Relaxed surfaces of Nb14O17 (Cmmm)

Miller indices refer to the conventional cell with roughly a = 4.2 Å, b = 46.1 Å, c = 4.2 Å. A slab's termination, or an adsorbate's site, needn't be the most stable one. Unless it was free, the lattice is the bulk crystal's, which may come from another functional.

A (010) slab (14 Nb and 17 O atoms), relaxed in RPBE:
31
Lattice="4.2005 0 0 0 4.2264 0 0 0 35.9978" pbc="T T F"
O 2.1 2.113 7.448
O 0 0 7.45
Nb 0 2.113 7.557
Nb 0 0 9.499
Nb 2.1 2.113 9.502
O 2.1 0 9.626
O 0 0 11.684
O 2.1 2.113 11.683
Nb 0 2.113 11.753
O 2.1 0 13.807
Nb 0 0 13.871
Nb 2.1 2.113 13.867
O 0 0 15.907
O 2.1 2.113 15.907
Nb 0 2.113 16.069
O 0 2.113 17.999
Nb 0 2.113 19.929
O 0 0 20.091
O 2.1 2.113 20.091
Nb 0 0 22.127
Nb 2.1 2.113 22.131
O 2.1 0 22.191
Nb 0 2.113 24.244
O 0 0 24.314
O 2.1 2.113 24.315
O 2.1 0 26.372
Nb 0 0 26.498
Nb 2.1 2.113 26.495
Nb 0 2.113 28.441
O 0 0 28.547
O 2.1 2.113 28.55

A (010) slab with H added as an adsorbate (1 H, 56 Nb and 68 O atoms), relaxed in RPBE with the first 64 atoms held:
125
Lattice="0 8.4528 0 -8.4009 -4.2264 0 0 0 35.9978" pbc="T T F"
O -6.301 -2.113 6.198
O -4.2 0 6.2
O 0 0 6.2
O -6.301 2.113 6.198
O -2.1 2.113 6.198
O -4.2 4.226 6.2
O 0 4.226 6.2
O -2.1 6.34 6.198
Nb -4.2 -2.113 6.307
Nb -4.2 2.113 6.307
Nb 0 2.113 6.307
Nb 0 6.34 6.307
Nb -4.2 0 8.249
Nb 0 0 8.249
Nb -4.2 4.226 8.249
Nb 0 4.226 8.249
Nb -6.301 -2.113 8.252
Nb -6.301 2.113 8.252
Nb -2.1 2.113 8.252
Nb -2.1 6.34 8.252
O -6.301 0 8.376
O -2.1 0 8.376
O -6.301 4.226 8.376
O -2.1 4.226 8.376
O -6.301 -2.113 10.433
O -4.2 0 10.434
O 0 0 10.434
O -6.301 2.113 10.433
O -2.1 2.113 10.433
O -4.2 4.226 10.434
O 0 4.226 10.434
O -2.1 6.34 10.433
Nb -4.2 -2.113 10.503
Nb -4.2 2.113 10.503
Nb 0 2.113 10.503
Nb 0 6.34 10.503
Nb -6.301 -2.113 12.617
O -6.301 0 12.557
Nb -4.2 0 12.621
O -2.1 0 12.557
Nb 0 0 12.621
Nb -6.301 2.113 12.617
Nb -2.1 2.113 12.617
O -6.301 4.226 12.557
Nb -4.2 4.226 12.621
O -2.1 4.226 12.557
Nb 0 4.226 12.621
Nb -2.1 6.34 12.617
O -6.301 -2.113 14.657
O -4.2 0 14.657
O 0 0 14.657
O -6.301 2.113 14.657
O -2.1 2.113 14.657
O -4.2 4.226 14.657
O 0 4.226 14.657
O -2.1 6.34 14.657
Nb -4.2 -2.113 14.819
Nb -4.2 2.113 14.819
Nb 0 2.113 14.819
Nb 0 6.34 14.819
O -4.2 -2.113 16.749
O -4.2 2.113 16.749
O 0 2.113 16.749
O 0 6.34 16.749
Nb -4.208 -2.113 18.678
Nb -4.205 2.113 18.678
Nb -0.006 2.113 18.677
Nb -0.007 6.34 18.679
O -6.306 -2.113 18.837
O -4.208 0 18.845
O -0.008 0.001 18.839
O -6.306 2.113 18.839
O -2.107 2.113 18.838
O -4.208 4.226 18.845
O -0.008 4.225 18.839
O -2.107 6.34 18.84
Nb -6.309 -2.113 20.878
O -6.31 0 20.94
Nb -4.208 0 20.884
O -2.108 0 20.941
Nb -0.008 0.001 20.875
Nb -6.313 2.113 20.878
Nb -2.11 2.113 20.878
O -6.31 4.227 20.94
Nb -4.208 4.226 20.884
O -2.108 4.226 20.941
Nb -0.008 4.226 20.875
Nb -2.106 6.34 20.879
Nb -4.21 -2.113 22.993
Nb -4.208 2.113 22.993
Nb -0.009 2.113 23
Nb -0.009 6.34 23.002
O -6.31 -2.113 23.059
O -4.21 0 23.062
O -0.009 0 23.057
O -6.307 2.113 23.063
O -2.109 2.113 23.058
O -4.21 4.226 23.062
O -0.009 4.227 23.057
O -2.112 6.34 23.063
O -6.309 0.001 25.118
O -2.111 -0.001 25.118
O -6.309 4.225 25.118
O -2.111 4.228 25.118
Nb -6.298 -2.113 25.233
Nb -2.123 2.113 25.232
Nb -0.009 4.239 25.237
Nb -0.009 8.44 25.237
Nb -4.21 0 25.256
Nb -6.312 2.113 25.259
Nb -4.21 4.226 25.256
Nb -2.108 6.34 25.259
Nb -4.228 -2.113 27.211
Nb -4.191 2.113 27.211
Nb -0.01 6.34 27.215
O -6.296 -2.113 27.287
O -4.21 0 27.298
O -6.309 2.113 27.3
O -2.124 2.113 27.288
Nb -0.01 2.113 27.288
O -4.21 4.226 27.298
O -0.01 4.239 27.284
O -2.112 6.34 27.301
O -0.01 8.44 27.284
H -0.009 2.113 29.104

A (010) slab (56 Nb and 68 O atoms), relaxed in RPBE with the first 64 atoms held:
124
Lattice="0 8.4528 0 -8.4009 -4.2264 0 0 0 35.9978" pbc="T T F"
O -6.301 -2.113 6.198
O -4.2 0 6.2
O 0 0 6.2
O -6.301 2.113 6.198
O -2.1 2.113 6.198
O -4.2 4.226 6.2
O 0 4.226 6.2
O -2.1 6.34 6.198
Nb -4.2 -2.113 6.307
Nb -4.2 2.113 6.307
Nb 0 2.113 6.307
Nb 0 6.34 6.307
Nb -4.2 0 8.249
Nb 0 0 8.249
Nb -4.2 4.226 8.249
Nb 0 4.226 8.249
Nb -6.301 -2.113 8.252
Nb -6.301 2.113 8.252
Nb -2.1 2.113 8.252
Nb -2.1 6.34 8.252
O -6.301 0 8.376
O -2.1 0 8.376
O -6.301 4.226 8.376
O -2.1 4.226 8.376
O -6.301 -2.113 10.433
O -4.2 0 10.434
O 0 0 10.434
O -6.301 2.113 10.433
O -2.1 2.113 10.433
O -4.2 4.226 10.434
O 0 4.226 10.434
O -2.1 6.34 10.433
Nb -4.2 -2.113 10.503
Nb -4.2 2.113 10.503
Nb 0 2.113 10.503
Nb 0 6.34 10.503
Nb -6.301 -2.113 12.617
O -6.301 0 12.557
Nb -4.2 0 12.621
O -2.1 0 12.557
Nb 0 0 12.621
Nb -6.301 2.113 12.617
Nb -2.1 2.113 12.617
O -6.301 4.226 12.557
Nb -4.2 4.226 12.621
O -2.1 4.226 12.557
Nb 0 4.226 12.621
Nb -2.1 6.34 12.617
O -6.301 -2.113 14.657
O -4.2 0 14.657
O 0 0 14.657
O -6.301 2.113 14.657
O -2.1 2.113 14.657
O -4.2 4.226 14.657
O 0 4.226 14.657
O -2.1 6.34 14.657
Nb -4.2 -2.113 14.819
Nb -4.2 2.113 14.819
Nb 0 2.113 14.819
Nb 0 6.34 14.819
O -4.2 -2.113 16.749
O -4.2 2.113 16.749
O 0 2.113 16.749
O 0 6.34 16.749
Nb -4.202 -2.113 18.68
Nb -4.201 2.113 18.68
Nb -0.001 2.113 18.68
Nb -0.001 6.34 18.68
O -6.301 -2.113 18.84
O -4.202 0 18.842
O -0.002 0 18.842
O -6.302 2.113 18.84
O -2.101 2.113 18.84
O -4.202 4.226 18.842
O -0.002 4.226 18.842
O -2.101 6.34 18.84
Nb -6.303 -2.113 20.879
O -6.302 0 20.943
Nb -4.202 0 20.878
O -2.102 0 20.943
Nb -0.001 0 20.877
Nb -6.303 2.113 20.879
Nb -2.102 2.113 20.879
O -6.302 4.226 20.943
Nb -4.202 4.226 20.878
O -2.102 4.226 20.943
Nb -0.001 4.226 20.877
Nb -2.102 6.34 20.879
Nb -4.201 -2.113 22.997
Nb -4.203 2.113 22.997
Nb -0.002 2.113 22.997
Nb -0.001 6.34 22.997
O -6.302 -2.113 23.066
O -4.202 0 23.064
O -0.002 0 23.064
O -6.302 2.113 23.065
O -2.102 2.113 23.066
O -4.202 4.226 23.064
O -0.002 4.226 23.064
O -2.102 6.34 23.065
O -6.302 0 25.124
O -2.102 0 25.125
O -6.302 4.226 25.124
O -2.102 4.226 25.125
Nb -6.302 -2.113 25.245
Nb -4.202 0 25.246
Nb -0.001 0 25.246
Nb -6.303 2.113 25.246
Nb -2.101 2.113 25.245
Nb -4.202 4.226 25.246
Nb -0.001 4.226 25.246
Nb -2.101 6.34 25.245
Nb -4.202 -2.113 27.192
Nb -4.201 2.113 27.192
Nb -0.001 2.113 27.191
Nb -0.001 6.34 27.192
O -6.302 -2.113 27.3
O -4.202 0 27.297
O -0.001 0 27.297
O -6.302 2.113 27.3
O -2.101 2.113 27.3
O -4.202 4.226 27.297
O -0.001 4.226 27.297
O -2.102 6.34 27.299
